Relaxed structures: Fd-3m C(111) on P-3m1 Mg3Sb2(10-11)

14 cells of C(111) on 2 of Mg3Sb2(10-11), with [11-2] along [2-1-1-3]; the film is strained by +0.8% and −3.2% in the plane and +0.2% along its normal. The learned potential PET-MAD placed the film on the substrate, for up to three pairs of terminations. DFT then relaxed up to 6 Å on each side of the interface, with the rest of the substrate held and the rest of the film rigid, and the same atoms of each slab alone.

The interface (C196H14Mg42Sb28), relaxed in r2SCAN+rVV10:
280
Lattice="2.2795 8.2143 0 -9.1181 0 0 0 0 51.2" pbc="T T F"
Mg -4.562 1.534 6.576
Mg -0.003 1.534 6.576
Sb -6.842 3.074 6.945
Sb -2.283 3.074 6.945
Mg -4.56 5.121 7.63
Mg -0.001 5.121 7.63
Sb -6.842 7.112 7.587
Sb -2.283 7.112 7.587
Mg -6.842 0.375 8.425
Mg -2.283 0.375 8.425
Mg -6.836 3.335 9.776
Mg -2.277 3.335 9.776
Sb -4.561 4.881 10.502
Sb -0.001 4.881 10.502
Mg -6.835 6.996 10.71
Mg -2.275 6.996 10.71
Sb -6.839 0.794 11.208
Sb -2.28 0.794 11.208
Mg -4.559 2.308 11.879
Mg 0 2.308 11.879
Mg -4.559 5.255 13.266
Mg 0 5.255 13.266
Sb -6.839 6.769 13.936
Sb -2.28 6.769 13.936
Mg -6.839 0.623 14.303
Mg -2.28 0.623 14.303
Sb -4.559 2.692 14.671
Sb 0 2.692 14.671
Mg -6.839 4.206 15.341
Mg -2.279 4.206 15.341
Mg -6.839 7.153 16.728
Mg -2.279 7.153 16.728
Sb -6.839 0.453 17.399
Sb -2.279 0.453 17.399
Mg -4.559 2.521 17.766
Mg 0 2.521 17.766
Sb -6.839 4.589 18.133
Sb -2.279 4.589 18.133
Mg -4.559 6.104 18.804
Mg 0 6.104 18.804
Mg -6.839 0.836 20.19
Mg -2.28 0.836 20.19
Sb -4.559 2.35 20.861
Sb 0 2.35 20.861
Mg -6.839 4.419 21.228
Mg -2.279 4.419 21.228
Sb -4.559 6.487 21.595
Sb 0 6.487 21.595
Mg -6.839 8.002 22.266
Mg -2.279 8.002 22.266
Mg -4.559 2.734 23.652
Mg 0 2.734 23.652
Sb -2.281 4.19 24.394
Sb -6.82 4.234 24.517
Mg -0.228 6.246 24.502
Mg -4.333 6.265 24.484
Sb -4.549 0.104 25.05
Sb 0.006 0.188 25.08
Mg -6.776 1.666 25.849
Mg -2.293 1.707 25.8
Mg -6.891 6.061 26.721
Sb -3.502 2.124 28.289
Sb 0.002 5.58 28.253
Sb -4.726 6.773 28.326
Sb -6.906 1.456 28.719
Mg -2.003 7.635 28.804
Mg -1.294 0.005 28.92
Mg -0.557 2.888 28.904
Mg -5.617 4.092 28.91
Mg -2.709 4.805 28.882
C 0.127 5.593 30.641
C -5.264 0.323 30.699
C -7.673 0.917 30.737
C -1.001 1.484 30.653
C -3.457 2.079 30.657
C -5.925 2.651 30.719
C 0.788 3.235 30.721
C -1.666 3.833 30.653
C -4.11 4.422 30.655
C -6.551 5.006 30.668
C -2.319 6.178 30.671
C -4.763 6.771 30.668
C 1.929 7.353 30.665
C -0.526 7.943 30.677
C 0.029 0.509 31.126
C -2.42 1.098 31.118
C -4.87 1.682 31.125
C -0.63 2.854 31.149
C -3.073 3.448 31.127
C 1.169 4.616 31.084
C -1.279 5.204 31.128
C -3.724 5.792 31.132
C -6.171 6.375 31.109
C 0.513 6.965 31.106
C -1.936 7.55 31.092
C -7.312 2.28 31.229
C -5.516 4.037 31.154
C -4.37 8.137 31.163
C 0.037 0.516 32.718
C -2.413 1.109 32.709
C -4.857 1.69 32.716
C -0.62 2.86 32.725
C -3.068 3.445 32.708
C -5.506 4.035 32.727
C 1.17 4.625 32.712
C -1.266 5.209 32.706
C -3.718 5.793 32.713
C -6.152 6.383 32.708
C 0.524 6.969 32.707
C -1.922 7.552 32.729
C -4.366 8.136 32.728
C -7.299 2.278 32.756
C -1.377 0.127 33.21
C -3.819 0.711 33.212
C -6.261 1.294 33.236
C 0.413 1.885 33.236
C -2.031 2.475 33.222
C -4.472 3.057 33.226
C -6.913 3.651 33.231
C -0.235 4.233 33.22
C -2.677 4.818 33.214
C -5.122 5.408 33.223
C 1.556 5.995 33.214
C -0.883 6.578 33.212
C -3.33 7.159 33.221
C -5.771 7.749 33.226
C -1.371 0.126 34.77
C -3.814 0.713 34.77
C -6.256 1.299 34.77
C 0.42 1.886 34.77
C -2.022 2.473 34.77
C -4.465 3.06 34.77
C -6.907 3.646 34.77
C -0.231 4.233 34.77
C -2.674 4.82 34.77
C -5.116 5.407 34.77
C 1.56 5.993 34.77
C -0.883 6.58 34.77
C -3.325 7.167 34.77
C -5.767 7.753 34.77
C -5.224 0.322 35.286
C -7.666 0.909 35.286
C -0.99 1.495 35.286
C -3.433 2.082 35.286
C -5.875 2.669 35.286
C 0.801 3.256 35.286
C -1.642 3.842 35.286
C -4.084 4.429 35.286
C -6.526 5.016 35.286
C 0.15 5.603 35.286
C -2.293 6.189 35.286
C -4.735 6.776 35.286
C 1.94 7.363 35.286
C -0.502 7.949 35.286
C -5.225 0.322 36.829
C -7.667 0.908 36.829
C -0.991 1.495 36.829
C -3.434 2.082 36.829
C -5.876 2.668 36.829
C 0.8 3.255 36.829
C -1.643 3.842 36.829
C -4.085 4.429 36.829
C -6.527 5.015 36.829
C 0.149 5.602 36.829
C -2.294 6.189 36.829
C -4.736 6.776 36.829
C 1.939 7.362 36.829
C -0.503 7.949 36.829
C 0.041 0.517 37.345
C -2.401 1.104 37.345
C -4.844 1.691 37.345
C -7.286 2.278 37.345
C -0.61 2.865 37.345
C -3.053 3.451 37.345
C -5.495 4.038 37.345
C 1.181 4.625 37.345
C -1.262 5.211 37.345
C -3.704 5.798 37.345
C -6.146 6.385 37.345
C 0.529 6.972 37.345
C -1.913 7.558 37.345
C -4.355 8.145 37.345
C 0.04 0.517 38.889
C -2.402 1.104 38.889
C -4.845 1.691 38.889
C -7.287 2.277 38.889
C -0.611 2.864 38.889
C -3.054 3.451 38.889
C -5.496 4.038 38.889
C 1.18 4.624 38.889
C -1.263 5.211 38.889
C -3.705 5.798 38.889
C -6.147 6.385 38.889
C 0.528 6.971 38.889
C -1.914 7.558 38.889
C -4.356 8.145 38.889
C -1.37 0.126 39.405
C -3.813 0.713 39.405
C -6.255 1.3 39.405
C 0.421 1.887 39.405
C -2.021 2.473 39.405
C -4.464 3.06 39.405
C -6.906 3.647 39.405
C -0.23 4.233 39.405
C -2.673 4.82 39.405
C -5.115 5.407 39.405
C 1.561 5.994 39.405
C -0.882 6.58 39.405
C -3.324 7.167 39.405
C -5.766 7.754 39.405
C -1.365 0.128 40.942
C -3.808 0.714 40.942
C -6.25 1.301 40.942
C 0.426 1.888 40.942
C -2.017 2.474 40.942
C -4.459 3.061 40.942
C -6.901 3.648 40.942
C -0.225 4.235 40.942
C -2.668 4.821 40.942
C -5.11 5.408 40.942
C 1.565 5.995 40.942
C -0.877 6.582 40.942
C -3.319 7.168 40.942
C -5.761 7.755 40.942
C -5.216 0.324 41.457
C -7.658 0.911 41.457
C -0.982 1.498 41.457
C -3.425 2.084 41.457
C -5.867 2.671 41.457
C 0.809 3.258 41.457
C -1.634 3.844 41.457
C -4.076 4.431 41.457
C -6.519 5.018 41.457
C 0.157 5.605 41.457
C -2.285 6.191 41.457
C -4.727 6.778 41.457
C 1.948 7.365 41.457
C -0.494 7.952 41.457
C -5.212 0.325 43
C -7.654 0.912 43
C -0.978 1.499 43
C -3.421 2.086 43
C -5.863 2.672 43
C 0.813 3.259 43
C -1.629 3.846 43
C -4.072 4.432 43
C -6.514 5.019 43
C 0.162 5.606 43
C -2.281 6.193 43
C -4.723 6.779 43
C 1.953 7.366 43
C -0.49 7.953 43
C 0.058 0.523 43.486
C -2.384 1.109 43.486
C -4.827 1.696 43.486
C -7.269 2.283 43.486
C -0.593 2.87 43.486
C -3.035 3.456 43.486
C -5.478 4.043 43.486
C 1.198 4.63 43.486
C -1.244 5.216 43.486
C -3.687 5.803 43.486
C -6.129 6.39 43.486
C 0.547 6.977 43.486
C -1.896 7.564 43.486
C -4.338 8.15 43.486
H 0.063 0.523 44.586
H -2.379 1.11 44.586
H -4.821 1.697 44.586
H -7.264 2.283 44.586
H -0.588 2.87 44.586
H -3.03 3.457 44.586
H -5.472 4.043 44.586
H 1.203 4.63 44.586
H -1.239 5.217 44.586
H -3.681 5.804 44.586
H -6.124 6.39 44.586
H 0.552 6.977 44.586
H -1.89 7.564 44.586
H -4.333 8.151 44.586

The strained slab of Fd-3m C(111) alone (C196H14), relaxed in r2SCAN+rVV10:
210
Lattice="2.2795 8.2143 0 -9.1181 0 0 0 0 28" pbc="T T F"
C -8.314 0.783 6.874
C -3.072 0.976 6.875
C -4.081 1.959 6.871
C -7.954 2.144 6.874
C 0.156 3.128 6.875
C -3.721 3.32 6.875
C -4.729 4.305 6.877
C 0.511 4.491 6.872
C -0.496 5.477 6.875
C -4.372 5.667 6.877
C -5.381 6.652 6.878
C -0.142 6.84 6.877
C -1.148 7.828 6.875
C -5.024 8.015 6.878
C -5.971 0.174 7.574
C -0.526 0.413 7.564
C -1.739 1.34 7.575
C -5.411 1.593 7.562
C -6.624 2.519 7.573
C -1.177 2.758 7.563
C -2.387 3.689 7.57
C -6.063 3.937 7.562
C -7.277 4.863 7.572
C -1.828 5.109 7.563
C -3.038 6.039 7.572
C -6.715 6.281 7.563
C 1.191 7.209 7.576
C -2.48 7.46 7.567
C -6.537 0.013 9.115
C 0.013 0.56 9.091
C -2.306 1.181 9.115
C -4.874 1.736 9.09
C -7.19 2.359 9.114
C -0.64 2.905 9.091
C -2.953 3.529 9.113
C -5.526 4.084 9.09
C 1.277 4.706 9.114
C -1.291 5.254 9.091
C -3.605 5.879 9.114
C -6.178 6.43 9.091
C 0.622 7.051 9.116
C -1.941 7.602 9.094
C -3.787 0.774 9.529
C 0.449 1.944 9.529
C -4.436 3.122 9.527
C -0.203 4.291 9.528
C -5.087 5.469 9.527
C -0.856 6.638 9.531
C -5.737 7.813 9.529
C -1.337 0.187 9.688
C -6.223 1.365 9.689
C -1.989 2.532 9.689
C -6.875 3.71 9.689
C -2.641 4.881 9.688
C 1.59 6.057 9.689
C -3.292 7.23 9.689
C -1.338 0.191 11.169
C -3.78 0.778 11.169
C -6.223 1.365 11.169
C 0.453 1.952 11.169
C -1.989 2.538 11.169
C -4.431 3.125 11.169
C -6.874 3.712 11.169
C -0.198 4.298 11.169
C -2.64 4.885 11.169
C -5.083 5.472 11.169
C 1.593 6.059 11.169
C -0.849 6.645 11.169
C -3.292 7.232 11.169
C -5.734 7.819 11.169
C -5.19 0.387 11.685
C -7.633 0.974 11.685
C -0.957 1.561 11.685
C -3.399 2.148 11.685
C -5.842 2.734 11.685
C 0.834 3.321 11.685
C -1.608 3.908 11.685
C -4.051 4.495 11.685
C -6.493 5.081 11.685
C 0.183 5.668 11.685
C -2.26 6.255 11.685
C -4.702 6.841 11.685
C 1.974 7.428 11.685
C -0.468 8.015 11.685
C -5.191 0.387 13.229
C -7.634 0.974 13.229
C -0.958 1.56 13.229
C -3.4 2.147 13.229
C -5.843 2.734 13.229
C 0.833 3.321 13.229
C -1.609 3.907 13.229
C -4.051 4.494 13.229
C -6.494 5.081 13.229
C 0.182 5.668 13.229
C -2.26 6.254 13.229
C -4.703 6.841 13.229
C 1.973 7.428 13.229
C -0.469 8.014 13.229
C 0.074 0.583 13.745
C -2.368 1.17 13.745
C -4.81 1.756 13.745
C -7.253 2.343 13.745
C -0.577 2.93 13.745
C -3.019 3.517 13.745
C -5.462 4.103 13.745
C 1.214 4.69 13.745
C -1.228 5.277 13.745
C -3.671 5.864 13.745
C -6.113 6.45 13.745
C 0.563 7.037 13.745
C -1.88 7.624 13.745
C -4.322 8.21 13.745
C 0.073 0.583 15.288
C -2.369 1.169 15.288
C -4.811 1.756 15.288
C -7.254 2.343 15.288
C -0.578 2.929 15.288
C -3.02 3.516 15.288
C -5.463 4.103 15.288
C 1.213 4.69 15.288
C -1.229 5.276 15.288
C -3.672 5.863 15.288
C -6.114 6.45 15.288
C 0.562 7.037 15.288
C -1.881 7.623 15.288
C -4.323 8.21 15.288
C -1.337 0.192 15.804
C -3.779 0.778 15.804
C -6.221 1.365 15.804
C 0.454 1.952 15.804
C -1.988 2.539 15.804
C -4.431 3.125 15.804
C -6.873 3.712 15.804
C -0.197 4.299 15.804
C -2.639 4.886 15.804
C -5.082 5.472 15.804
C 1.594 6.059 15.804
C -0.848 6.646 15.804
C -3.291 7.233 15.804
C -5.733 7.819 15.804
C -1.332 0.193 17.342
C -3.774 0.78 17.342
C -6.217 1.366 17.342
C 0.459 1.953 17.342
C -1.983 2.54 17.342
C -4.426 3.127 17.342
C -6.868 3.713 17.342
C -0.192 4.3 17.342
C -2.634 4.887 17.342
C -5.077 5.474 17.342
C 1.599 6.06 17.342
C -0.843 6.647 17.342
C -3.286 7.234 17.342
C -5.728 7.821 17.342
C -5.182 0.39 17.856
C -7.625 0.976 17.856
C -0.949 1.563 17.856
C -3.391 2.15 17.856
C -5.834 2.736 17.856
C 0.842 3.323 17.856
C -1.6 3.91 17.856
C -4.043 4.497 17.856
C -6.485 5.083 17.856
C 0.191 5.67 17.856
C -2.252 6.257 17.856
C -4.694 6.844 17.856
C 1.982 7.43 17.856
C -0.461 8.017 17.856
C -5.178 0.391 19.399
C -7.621 0.977 19.399
C -0.945 1.564 19.399
C -3.387 2.151 19.399
C -5.829 2.738 19.399
C 0.846 3.324 19.399
C -1.596 3.911 19.399
C -4.038 4.498 19.399
C -6.481 5.085 19.399
C 0.195 5.671 19.399
C -2.247 6.258 19.399
C -4.69 6.845 19.399
C 1.986 7.431 19.399
C -0.456 8.018 19.399
C -6.584 0.001 19.885
C 0.092 0.588 19.885
C -2.351 1.175 19.885
C -4.793 1.762 19.885
C -7.236 2.348 19.885
C -0.56 2.935 19.885
C -3.002 3.522 19.885
C -5.444 4.109 19.885
C 1.231 4.695 19.885
C -1.211 5.282 19.885
C -3.653 5.869 19.885
C -6.096 6.455 19.885
C 0.58 7.042 19.885
C -1.862 7.629 19.885
H -6.579 0.002 20.985
H 0.097 0.589 20.985
H -2.345 1.175 20.985
H -4.788 1.762 20.985
H -7.23 2.349 20.985
H -0.554 2.936 20.985
H -2.997 3.522 20.985
H -5.439 4.109 20.985
H 1.237 4.696 20.985
H -1.206 5.282 20.985
H -3.648 5.869 20.985
H -6.09 6.456 20.985
H 0.585 7.043 20.985
H -1.857 7.629 20.985
